Relaxed structures: P63/mmc Cd(0001) on R-3m RbLaSe2(10-14)

16 cells of Cd(0001) on 3 of RbLaSe2(10-14), with [10-10] along [3-2-1-1]; the film is strained by +3.0% and −1.1% in the plane and −2.4% along its normal. The learned potential PET-MAD placed the film on the substrate, for up to three pairs of terminations. DFT then relaxed up to 6 Å on each side of the interface, with the rest of the substrate held and the rest of the film rigid, and the same atoms of each slab alone.

The interface (Cd80La18Rb18Se36), relaxed in r2SCAN+rVV10:
152
Lattice="4.4428 9.4079 0 -8.8856 9.4079 0 0 0 44.8" pbc="T T F"
Se 0 1.649 7.199
Se -4.442 11.057 7.199
Se 0 11.057 7.199
Rb -6.661 8.343 7.278
Rb -2.219 8.343 7.278
Rb 2.224 8.343 7.278
La -2.223 3.541 7.579
Se -4.447 5.635 7.586
Se -0.004 5.635 7.586
La -6.666 12.949 7.579
La -2.223 12.949 7.579
Se -4.447 15.043 7.586
Se -2.224 3.689 10.483
Se -6.666 13.097 10.483
Se -2.224 13.097 10.483
Rb -0.001 1.017 10.584
La -4.446 5.773 10.574
La -0.003 5.773 10.574
Rb -4.444 10.425 10.584
Rb -0.001 10.425 10.584
La -4.446 15.181 10.574
Se -6.671 7.802 10.772
Se -2.228 7.802 10.772
Se 2.215 7.802 10.772
Se -4.443 5.765 13.614
Se 0 5.765 13.614
Se -4.443 15.173 13.614
Rb -2.221 3.114 13.809
La -6.664 7.818 13.809
La -2.221 7.818 13.809
La 2.221 7.818 13.809
Rb -6.664 12.522 13.809
Rb -2.221 12.522 13.809
Se 0 0.463 14.004
Se -4.443 9.87 14.004
Se 0 9.87 14.004
Se -6.664 7.863 16.839
Se -2.221 7.863 16.839
Se 2.221 7.863 16.839
La 0 0.508 17.034
Rb -4.443 5.212 17.034
Rb 0 5.212 17.034
La -4.443 9.916 17.034
La 0 9.916 17.034
Rb -4.443 14.62 17.034
Se -2.221 2.561 17.229
Se -6.664 11.969 17.229
Se -2.221 11.969 17.229
Se -0.008 0.53 20.053
Se -4.445 9.93 20.058
Se 0.007 9.938 20.064
Rb -6.665 7.278 20.239
Rb -2.226 7.281 20.189
Rb 2.226 7.289 20.208
La -2.225 2.59 20.276
La -6.672 11.977 20.257
La -2.216 11.977 20.26
Se 0.001 4.636 20.445
Se -4.441 14.024 20.418
Se -0.008 14.031 20.492
Se -2.196 2.675 23.297
Se -2.228 12.023 23.271
Se -6.69 12.052 23.256
La 0.028 4.732 23.433
Se -2.221 6.719 23.45
La -4.469 14.088 23.393
Se 2.272 6.737 23.519
Rb -8.868 9.402 23.465
Rb -4.471 9.376 23.506
Rb 0.02 9.399 23.536
La -0.004 14.11 23.509
Se -2.252 16.064 23.573
Cd -2.097 6.38 26.214
Cd -2.569 12.25 26.224
Cd 3.112 6.932 26.265
Cd -1.84 3.336 26.363
Cd -2.81 15.267 26.356
Cd 1.01 2.251 26.543
Cd 0.63 5.139 26.944
Cd -4.815 7.566 26.899
Cd -7.666 8.721 26.918
Cd -2.374 9.324 26.895
Cd 2.85 9.831 26.893
Cd -5.135 10.55 26.926
Cd 0.108 11.069 26.91
Cd -5.321 13.489 26.891
Cd 0.359 8.061 26.964
Cd -0.086 14.028 26.991
Cd -0.859 2.079 29.441
Cd -2.017 13.81 29.425
Cd 1.623 3.802 29.498
Cd -1.177 4.992 29.496
Cd 1.389 6.753 29.521
Cd -6.709 7.323 29.458
Cd -1.438 7.91 29.538
Cd 3.857 8.519 29.545
Cd -1.705 10.899 29.535
Cd -4.451 12.077 29.533
Cd -4.742 15.021 29.517
Cd -3.915 6.18 29.584
Cd -4.2 9.122 29.572
Cd 1.078 9.696 29.589
Cd -6.977 10.306 29.566
Cd 0.812 12.637 29.553
Cd 0.944 2.25 32.203
Cd -1.833 3.426 32.203
Cd 0.666 5.19 32.203
Cd -2.11 6.366 32.203
Cd 3.165 6.954 32.203
Cd -4.887 7.542 32.203
Cd 0.389 8.13 32.203
Cd -7.664 8.718 32.203
Cd -2.388 9.306 32.203
Cd 2.888 9.894 32.203
Cd -5.165 10.482 32.203
Cd 0.111 11.07 32.203
Cd -2.666 12.246 32.203
Cd -5.442 13.422 32.203
Cd -0.167 14.01 32.203
Cd -2.943 15.186 32.203
Cd -0.846 2.063 34.868
Cd 1.653 3.828 34.868
Cd -1.123 5.003 34.868
Cd -3.9 6.179 34.868
Cd 1.376 6.768 34.868
Cd -6.677 7.355 34.868
Cd -1.401 7.944 34.868
Cd 3.875 8.531 34.868
Cd -4.178 9.12 34.868
Cd 1.098 9.707 34.868
Cd -6.955 10.296 34.868
Cd -1.679 10.883 34.868
Cd -4.455 12.059 34.868
Cd 0.82 12.648 34.868
Cd -1.956 13.824 34.868
Cd -4.733 14.999 34.868
Cd 0.949 2.247 37.633
Cd -1.827 3.423 37.633
Cd 0.672 5.187 37.633
Cd -2.105 6.363 37.633
Cd 3.171 6.951 37.633
Cd -4.882 7.539 37.633
Cd 0.394 8.127 37.633
Cd -7.659 8.715 37.633
Cd -2.383 9.303 37.633
Cd 2.893 9.891 37.633
Cd -5.159 10.479 37.633
Cd 0.116 11.067 37.633
Cd -2.66 12.243 37.633
Cd -5.437 13.419 37.633
Cd -0.161 14.007 37.633
Cd -2.938 15.183 37.633

The strained slab of P63/mmc Cd(0001) alone (Cd80), relaxed in r2SCAN+rVV10:
80
Lattice="4.4428 9.4079 0 -8.8856 9.4079 0 0 0 24" pbc="T T F"
Cd 0.976 2.199 6.572
Cd -1.8 3.374 6.571
Cd 0.701 5.14 6.6
Cd -2.075 6.315 6.592
Cd 3.203 6.904 6.577
Cd -4.851 7.492 6.604
Cd 0.426 8.079 6.574
Cd -7.624 8.668 6.588
Cd -2.348 9.257 6.574
Cd 2.922 9.842 6.583
Cd -5.127 10.432 6.562
Cd 0.147 11.018 6.579
Cd -2.629 12.193 6.584
Cd -5.408 13.369 6.592
Cd -0.132 13.961 6.575
Cd -2.909 15.133 6.576
Cd -0.85 2.061 9.343
Cd 1.647 3.815 9.349
Cd -1.127 5.003 9.349
Cd -3.908 6.158 9.349
Cd -1.407 7.938 9.349
Cd 3.87 8.523 9.348
Cd -4.184 9.11 9.347
Cd 1.094 9.698 9.345
Cd -6.964 10.284 9.339
Cd -1.689 10.876 9.346
Cd -4.467 12.047 9.347
Cd 0.815 12.631 9.346
Cd -1.966 13.811 9.347
Cd -4.738 14.991 9.344
Cd 1.375 6.761 9.351
Cd -6.682 7.345 9.353
Cd 0.944 2.239 12.009
Cd -1.832 3.415 12.009
Cd 0.667 5.179 12.009
Cd -2.11 6.355 12.009
Cd 3.166 6.943 12.009
Cd -4.887 7.531 12.009
Cd 0.389 8.119 12.009
Cd -7.664 8.707 12.009
Cd -2.388 9.295 12.009
Cd 2.888 9.883 12.009
Cd -5.165 10.471 12.009
Cd 0.111 11.059 12.009
Cd -2.665 12.235 12.009
Cd -5.442 13.411 12.009
Cd -0.166 13.999 12.009
Cd -2.943 15.175 12.009
Cd -0.845 2.053 14.674
Cd 1.654 3.817 14.674
Cd -1.123 4.993 14.674
Cd -3.9 6.169 14.674
Cd 1.376 6.757 14.674
Cd -6.677 7.345 14.674
Cd -1.401 7.933 14.674
Cd 3.875 8.521 14.674
Cd -4.178 9.109 14.674
Cd 1.098 9.697 14.674
Cd -6.954 10.285 14.674
Cd -1.678 10.873 14.674
Cd -4.455 12.049 14.674
Cd 0.821 12.637 14.674
Cd -1.956 13.813 14.674
Cd -4.733 14.989 14.674
Cd 0.95 2.237 17.438
Cd -1.827 3.413 17.438
Cd 0.672 5.176 17.438
Cd -2.105 6.353 17.438
Cd 3.171 6.941 17.438
Cd -4.881 7.528 17.438
Cd 0.394 8.117 17.438
Cd -7.658 8.704 17.438
Cd -2.382 9.293 17.438
Cd 2.893 9.881 17.438
Cd -5.159 10.469 17.438
Cd 0.117 11.056 17.438
Cd -2.66 12.232 17.438
Cd -5.437 13.408 17.438
Cd -0.161 13.996 17.438
Cd -2.938 15.172 17.438
